Relaxed structures from a DFT study of a single Mo adatom on Mg(0001)

They can include metastable forms and reference structures, such as a clean host or a free molecule. Learned potentials proposed many of the starting structures, and made any amorphous part.

A clean slab (Mg64), relaxed in r2SCAN+rVV10 with the first 32 atoms held:
64
Lattice="12.7072 0 0 6.3536 11.0048 0 0 0 23.2" pbc="T T F"
Mg 0 0 2
Mg 3.177 0 2
Mg 6.354 0 2
Mg 9.53 0 2
Mg 1.588 2.751 2
Mg 4.765 2.751 2
Mg 7.942 2.751 2
Mg 11.119 2.751 2
Mg 3.177 5.502 2
Mg 6.354 5.502 2
Mg 9.53 5.502 2
Mg 12.707 5.502 2
Mg 4.765 8.254 2
Mg 7.942 8.254 2
Mg 11.119 8.254 2
Mg 14.296 8.254 2
Mg 3.177 1.834 4.57
Mg 6.354 1.834 4.57
Mg 9.53 1.834 4.57
Mg 12.707 1.834 4.57
Mg 4.765 4.585 4.57
Mg 7.942 4.585 4.57
Mg 11.119 4.585 4.57
Mg 14.296 4.585 4.57
Mg 6.354 7.336 4.57
Mg 9.53 7.336 4.57
Mg 12.707 7.336 4.57
Mg 15.884 7.336 4.57
Mg 7.942 10.088 4.57
Mg 11.119 10.088 4.57
Mg 14.296 10.088 4.57
Mg 17.472 10.088 4.57
Mg 0 0 7.172
Mg 3.177 0 7.172
Mg 6.354 0 7.172
Mg 9.53 0 7.172
Mg 1.588 2.751 7.172
Mg 4.765 2.751 7.172
Mg 7.942 2.751 7.172
Mg 11.119 2.751 7.172
Mg 3.177 5.502 7.172
Mg 6.354 5.502 7.172
Mg 9.53 5.502 7.172
Mg 12.707 5.502 7.172
Mg 4.765 8.254 7.172
Mg 7.942 8.254 7.172
Mg 11.119 8.254 7.172
Mg 14.296 8.254 7.172
Mg 3.177 1.834 9.816
Mg 6.354 1.834 9.816
Mg 9.53 1.834 9.816
Mg 12.707 1.834 9.816
Mg 4.765 4.585 9.816
Mg 7.942 4.585 9.816
Mg 11.119 4.585 9.816
Mg 14.296 4.585 9.816
Mg 6.354 7.336 9.816
Mg 9.53 7.336 9.816
Mg 12.707 7.336 9.816
Mg 15.884 7.336 9.816
Mg 7.942 10.088 9.816
Mg 11.119 10.088 9.816
Mg 14.296 10.088 9.816
Mg 17.472 10.088 9.816

A clean slab (Mg64), relaxed in PBEsol with the first 32 atoms held:
64
Lattice="12.7048 0 0 6.3524 11.0027 0 0 0 23.1956" pbc="T T F"
Mg 0 0 2
Mg 3.176 0 2
Mg 6.352 0 2
Mg 9.529 0 2
Mg 1.588 2.751 2
Mg 4.764 2.751 2
Mg 7.94 2.751 2
Mg 11.117 2.751 2
Mg 3.176 5.501 2
Mg 6.352 5.501 2
Mg 9.529 5.501 2
Mg 12.705 5.501 2
Mg 4.764 8.252 2
Mg 7.94 8.252 2
Mg 11.117 8.252 2
Mg 14.293 8.252 2
Mg 3.176 1.834 4.569
Mg 6.352 1.834 4.569
Mg 9.529 1.834 4.569
Mg 12.705 1.834 4.569
Mg 4.764 4.585 4.569
Mg 7.94 4.585 4.569
Mg 11.117 4.585 4.569
Mg 14.293 4.585 4.569
Mg 6.352 7.335 4.569
Mg 9.529 7.335 4.569
Mg 12.705 7.335 4.569
Mg 15.881 7.335 4.569
Mg 7.941 10.086 4.569
Mg 11.117 10.086 4.569
Mg 14.293 10.086 4.569
Mg 17.469 10.086 4.569
Mg 0 0 7.174
Mg 3.176 0 7.174
Mg 6.352 0 7.174
Mg 9.529 0 7.174
Mg 1.588 2.751 7.174
Mg 4.764 2.751 7.174
Mg 7.94 2.751 7.174
Mg 11.117 2.751 7.174
Mg 3.176 5.501 7.174
Mg 6.352 5.501 7.174
Mg 9.529 5.501 7.174
Mg 12.705 5.501 7.174
Mg 4.764 8.252 7.174
Mg 7.94 8.252 7.174
Mg 11.117 8.252 7.174
Mg 14.293 8.252 7.174
Mg 3.176 1.834 9.817
Mg 6.352 1.834 9.817
Mg 9.529 1.834 9.817
Mg 12.705 1.834 9.817
Mg 4.764 4.585 9.817
Mg 7.94 4.585 9.817
Mg 11.117 4.585 9.817
Mg 14.293 4.585 9.817
Mg 6.352 7.335 9.817
Mg 9.529 7.335 9.817
Mg 12.705 7.335 9.817
Mg 15.881 7.335 9.817
Mg 7.941 10.086 9.817
Mg 11.117 10.086 9.817
Mg 14.293 10.086 9.817
Mg 17.469 10.086 9.817

A clean slab (Mg64), relaxed in RPBE with the first 32 atoms held:
64
Lattice="12.9204 0 0 6.4602 11.1894 0 0 0 23.5893" pbc="T T F"
Mg 0 0 2.034
Mg 3.23 0 2.034
Mg 6.46 0 2.034
Mg 9.69 0 2.034
Mg 1.615 2.797 2.034
Mg 4.845 2.797 2.034
Mg 8.075 2.797 2.034
Mg 11.305 2.797 2.034
Mg 3.23 5.595 2.034
Mg 6.46 5.595 2.034
Mg 9.69 5.595 2.034
Mg 12.92 5.595 2.034
Mg 4.845 8.392 2.034
Mg 8.075 8.392 2.034
Mg 11.305 8.392 2.034
Mg 14.536 8.392 2.034
Mg 3.23 1.865 4.647
Mg 6.46 1.865 4.647
Mg 9.69 1.865 4.647
Mg 12.92 1.865 4.647
Mg 4.845 4.662 4.647
Mg 8.075 4.662 4.647
Mg 11.305 4.662 4.647
Mg 14.536 4.662 4.647
Mg 6.46 7.46 4.647
Mg 9.69 7.46 4.647
Mg 12.92 7.46 4.647
Mg 16.151 7.46 4.647
Mg 8.075 10.257 4.647
Mg 11.305 10.257 4.647
Mg 14.536 10.257 4.647
Mg 17.766 10.257 4.647
Mg 0 0 7.304
Mg 3.23 0 7.304
Mg 6.46 0 7.304
Mg 9.69 0 7.304
Mg 1.615 2.797 7.304
Mg 4.845 2.797 7.304
Mg 8.075 2.797 7.304
Mg 11.305 2.797 7.304
Mg 3.23 5.595 7.304
Mg 6.46 5.595 7.304
Mg 9.69 5.595 7.304
Mg 12.92 5.595 7.304
Mg 4.845 8.392 7.304
Mg 8.075 8.392 7.304
Mg 11.305 8.392 7.304
Mg 14.536 8.392 7.304
Mg 3.23 1.865 9.996
Mg 6.46 1.865 9.996
Mg 9.69 1.865 9.996
Mg 12.92 1.865 9.996
Mg 4.845 4.662 9.996
Mg 8.075 4.662 9.996
Mg 11.305 4.662 9.996
Mg 14.536 4.662 9.996
Mg 6.46 7.46 9.996
Mg 9.69 7.46 9.996
Mg 12.92 7.46 9.996
Mg 16.151 7.46 9.996
Mg 8.075 10.257 9.996
Mg 11.305 10.257 9.996
Mg 14.536 10.257 9.996
Mg 17.766 10.257 9.996
